Relaxed structures from a DFT study of a free-standing (101) film of 6 cation layers cut from polar orthorhombic (Pmn21) HfO2; indexed on a 3.4 × 5.1 × 3.8 Å cell, bare, faces named by its polarization as cut

They can include metastable forms, forms that only their symmetry keeps from distorting, and reference structures, such as a clean host or a free molecule. Many lattices were held, and may come from another functional. Learned potentials proposed many of the starting structures, and made any amorphous part.

A film (12 Hf and 24 O atoms), relaxed in r2SCAN+rVV10:
36
Lattice="5.0933 0 0 0 5.1313 0 0 0 28.7" pbc="T T F"
O 2.311 2.108 7.022
O 4.861 3.104 7.014
Hf 0.661 1.659 8.022
Hf 3.207 3.565 7.999
O 1.882 5.073 8.825
O 4.427 0.143 8.855
O 1.822 2.635 9.441
O 4.359 2.611 9.433
Hf 3.114 1.121 10.282
Hf 0.569 4.124 10.274
O 1.205 0.7 11.187
O 3.826 4.574 11.291
O 3.767 1.974 11.995
O 1.243 3.248 12.054
Hf 0.538 1.531 12.974
Hf 3.061 3.767 12.981
O 2 0.259 13.702
O 4.445 0.042 14.243
O 4.335 2.671 14.23
O 1.774 2.705 14.526
Hf 3.05 1.2 15.295
Hf 0.319 3.812 15.632
O 1.415 0.391 16.227
O 4.04 2.522 16.649
O 4.109 5.061 16.949
O 1.411 2.951 17.259
Hf 0.392 1.239 17.913
Hf 3.038 3.753 18.221
O 1.94 0.31 18.819
O 4.377 2.482 19.145
O 4.317 5.005 19.705
O 1.902 2.779 19.887
Hf 2.984 1.209 20.599
Hf 0.361 3.695 20.756
O 1.659 0.002 21.484
O 4.254 2.417 21.686

A film (12 Hf and 24 O atoms), relaxed in r2SCAN+rVV10:
36
Lattice="5.0933 0 0 0 5.1313 0 0 0 29.2" pbc="T T F"
O 1.901 3.75 6.982
O 4.495 0.973 7.264
Hf 0.645 2.501 7.881
Hf 3.145 4.903 8.118
O 1.915 1.253 8.668
O 4.24 3.322 9.028
O 1.65 3.656 9.562
O 3.968 0.55 9.991
Hf 2.783 2.174 10.453
Hf 0.228 4.457 10.835
O 1.431 0.927 11.275
O 4.256 2.872 11.773
O 1.746 3.303 12.142
O 4.558 0.115 12.665
Hf 0.656 1.752 13.077
Hf 3.197 4.002 13.489
O 2.014 0.503 13.895
O 4.281 2.433 14.436
O 1.696 2.877 14.764
O 3.963 4.806 15.305
Hf 2.78 1.308 15.711
Hf 0.228 3.558 16.123
O 1.42 0.063 16.535
O 4.231 2.007 17.058
O 1.721 2.438 17.427
O 4.546 4.383 17.925
Hf 0.656 0.853 18.365
Hf 3.194 3.136 18.747
O 2.009 4.759 19.209
O 4.328 1.654 19.638
O 1.738 1.988 20.172
O 4.063 4.058 20.532
Hf 2.832 0.407 21.082
Hf 0.239 2.809 21.319
O 1.482 4.337 21.937
O 4.077 1.561 22.218
